Relaxed structures: Ru(0001) on MoN(10−11) (δ-MoN structure)

The metal film is strained to fit the substrate, and the learned potential PET-MAD placed it. DFT then relaxed the substrate's upper half and the film's two nearest planes, with the rest of the film rigid.

The substrate's slab alone (72 Mo and 72 N atoms), relaxed in r2SCAN+rVV10:
144
Lattice="-10.0684 5.3475 0 -3.948 -10.6949 0 0 0 29.243" pbc="T T F"
N -8.979 -6.489 5.5
N -10.013 -3.821 5.521
N -1.985 -3.822 5.521
N -11.019 -1.142 5.5
N -2.991 -1.142 5.5
N -4.025 1.526 5.521
Mo -5.889 -8.374 5.948
Mo -7.929 -3.026 5.948
Mo -9.969 2.321 5.948
N -3.917 -7.619 6.035
Mo -10.819 -5.67 5.96
Mo -6.925 -5.705 5.964
Mo -2.791 -5.67 5.96
N -12.954 -4.945 6.04
N -4.926 -4.945 6.04
Mo -11.844 -2.978 5.959
Mo -3.816 -2.978 5.959
N -5.957 -2.271 6.035
Mo -8.965 -0.358 5.964
Mo -0.937 -0.358 5.964
Mo -4.831 -0.323 5.96
N -6.966 0.403 6.04
Mo -5.856 2.369 5.959
N -7.997 3.076 6.035
N -6.948 -7.266 7.401
N -7.985 -4.558 7.403
N -8.989 -1.918 7.401
N -0.96 -1.918 7.401
N -10.025 0.79 7.403
N -1.997 0.79 7.403
Mo -3.949 -9.185 7.502
Mo -4.981 -6.474 7.509
Mo -5.989 -3.837 7.502
Mo -7.021 -1.127 7.509
Mo -8.029 1.51 7.502
Mo -9.062 4.221 7.509
Mo -9.021 -6.511 7.582
Mo -10.037 -3.823 7.6
Mo -2.009 -3.823 7.6
Mo -11.061 -1.164 7.582
Mo -3.033 -1.164 7.582
Mo -4.049 1.525 7.6
N -10.971 -5.715 8.037
N -2.943 -5.715 8.037
N -11.995 -3.05 8.037
N -3.966 -3.05 8.037
N -4.983 -0.368 8.037
N -6.006 2.297 8.037
N -4.725 -7.934 9.15
N -6.765 -2.587 9.15
N -8.805 2.761 9.15
N -13.87 -5.287 9.165
N -5.841 -5.287 9.165
N -7.881 0.061 9.165
Mo -6.732 -7.289 9.602
Mo -11.807 -4.519 9.644
Mo -3.779 -4.519 9.644
Mo -7.836 -4.395 9.602
Mo -8.772 -1.941 9.602
Mo -0.744 -1.941 9.602
Mo -5.819 0.829 9.644
Mo -9.876 0.952 9.602
Mo -1.848 0.952 9.602
Mo -2.718 -7.163 9.653
Mo -4.758 -1.815 9.653
Mo -6.798 3.532 9.653
N -8.724 -6.391 9.768
N -10.764 -1.044 9.768
N -2.736 -1.044 9.768
N -9.87 -3.765 9.885
N -1.842 -3.766 9.885
N -3.882 1.582 9.885
N -11.9 -6.087 11.132
N -3.872 -6.087 11.132
N -12.877 -3.375 11.139
N -4.849 -3.375 11.139
N -5.912 -0.739 11.132
N -6.889 1.972 11.139
Mo -4.841 -8.049 11.316
Mo -8.877 -7.897 11.313
Mo -9.86 -5.376 11.308
Mo -13.946 -5.258 11.3
Mo -5.918 -5.258 11.3
Mo -6.881 -2.701 11.316
Mo -10.917 -2.549 11.313
Mo -2.888 -2.549 11.313
Mo -11.9 -0.029 11.308
Mo -3.871 -0.029 11.308
Mo -7.958 0.09 11.3
Mo -8.921 2.646 11.316
N -6.811 -7.203 11.767
N -7.895 -4.543 11.78
N -8.851 -1.856 11.767
N -0.823 -1.856 11.767
N -9.935 0.804 11.78
N -1.907 0.804 11.78
N -9.707 -6.772 12.942
N -10.686 -4.08 12.88
N -2.658 -4.08 12.88
N -11.747 -1.425 12.942
N -3.718 -1.425 12.942
N -4.698 1.267 12.88
Mo -6.636 -8.658 13.449
Mo -7.661 -6.001 13.428
Mo -11.668 -5.932 13.35
Mo -3.64 -5.932 13.35
Mo -12.649 -3.357 13.352
Mo -4.621 -3.357 13.352
Mo -8.677 -3.31 13.449
Mo -9.701 -0.654 13.428
Mo -1.673 -0.654 13.428
Mo -5.68 -0.584 13.35
Mo -10.717 2.037 13.449
Mo -6.661 1.99 13.352
N -4.639 -7.912 13.531
N -13.722 -5.23 13.524
N -5.694 -5.23 13.524
N -6.679 -2.565 13.531
N -7.734 0.117 13.524
N -8.72 2.783 13.531
N -7.701 -7.533 14.907
N -8.716 -4.869 14.906
N -9.741 -2.186 14.907
N -1.713 -2.186 14.907
N -10.756 0.478 14.906
N -2.728 0.478 14.906
Mo -4.699 -9.447 14.989
Mo -9.84 -6.82 14.985
Mo -5.709 -6.788 14.977
Mo -10.861 -4.153 14.987
Mo -2.833 -4.153 14.987
Mo -6.739 -4.099 14.989
Mo -11.88 -1.473 14.985
Mo -3.852 -1.473 14.985
Mo -7.749 -1.44 14.977
Mo -8.779 1.248 14.989
Mo -4.873 1.195 14.987
Mo -9.789 3.907 14.977
N -11.684 -5.991 15.433
N -3.656 -5.991 15.433
N -12.696 -3.323 15.435
N -4.668 -3.323 15.435
N -5.696 -0.643 15.433
N -6.708 2.024 15.435

The strained film alone (80 Ru atoms), relaxed in r2SCAN+rVV10:
80
Lattice="-10.0684 5.3475 0 -3.948 -10.6949 0 0 0 29.243" pbc="T T F"
Ru -4.464 -9.144 17.785
Ru -6.982 -7.807 17.785
Ru -9.499 -6.47 17.785
Ru -4.682 -6.47 17.785
Ru -12.016 -5.134 17.785
Ru -7.199 -5.134 17.785
Ru -2.382 -5.134 17.785
Ru -9.716 -3.797 17.785
Ru -4.899 -3.797 17.785
Ru -12.233 -2.46 17.785
Ru -7.416 -2.46 17.785
Ru -2.599 -2.46 17.785
Ru -9.933 -1.123 17.785
Ru -5.116 -1.123 17.785
Ru -7.633 0.214 17.785
Ru -2.816 0.214 17.785
Ru -10.15 1.551 17.785
Ru -5.333 1.551 17.785
Ru -7.85 2.888 17.785
Ru -10.368 4.225 17.785
Ru -6.056 -9.106 19.823
Ru -8.573 -7.769 19.823
Ru -3.756 -7.769 19.823
Ru -11.09 -6.432 19.823
Ru -6.273 -6.432 19.823
Ru -13.607 -5.095 19.823
Ru -8.79 -5.095 19.823
Ru -3.973 -5.095 19.823
Ru -11.307 -3.758 19.823
Ru -6.49 -3.758 19.823
Ru -1.673 -3.758 19.823
Ru -9.007 -2.421 19.823
Ru -4.19 -2.421 19.823
Ru -11.524 -1.085 19.823
Ru -6.707 -1.085 19.823
Ru -1.891 -1.085 19.823
Ru -9.225 0.252 19.823
Ru -4.408 0.252 19.823
Ru -6.925 1.589 19.823
Ru -9.442 2.926 19.823
Ru -4.468 -9.143 21.925
Ru -6.985 -7.806 21.925
Ru -9.502 -6.469 21.925
Ru -4.685 -6.469 21.925
Ru -12.019 -5.132 21.925
Ru -7.202 -5.132 21.925
Ru -2.385 -5.132 21.925
Ru -9.719 -3.795 21.925
Ru -4.902 -3.795 21.925
Ru -12.236 -2.459 21.925
Ru -7.419 -2.459 21.925
Ru -2.602 -2.459 21.925
Ru -9.936 -1.122 21.925
Ru -5.12 -1.122 21.925
Ru -7.637 0.215 21.925
Ru -2.82 0.215 21.925
Ru -10.154 1.552 21.925
Ru -5.337 1.552 21.925
Ru -7.854 2.889 21.925
Ru -10.371 4.226 21.925
Ru -6.073 -9.143 24.053
Ru -8.591 -7.806 24.053
Ru -3.774 -7.806 24.053
Ru -11.108 -6.469 24.053
Ru -6.291 -6.469 24.053
Ru -13.625 -5.132 24.053
Ru -8.808 -5.132 24.053
Ru -3.991 -5.132 24.053
Ru -11.325 -3.795 24.053
Ru -6.508 -3.795 24.053
Ru -1.691 -3.795 24.053
Ru -9.025 -2.459 24.053
Ru -4.208 -2.459 24.053
Ru -11.542 -1.122 24.053
Ru -6.725 -1.122 24.053
Ru -1.908 -1.122 24.053
Ru -9.242 0.215 24.053
Ru -4.425 0.215 24.053
Ru -6.942 1.552 24.053
Ru -9.459 2.889 24.053
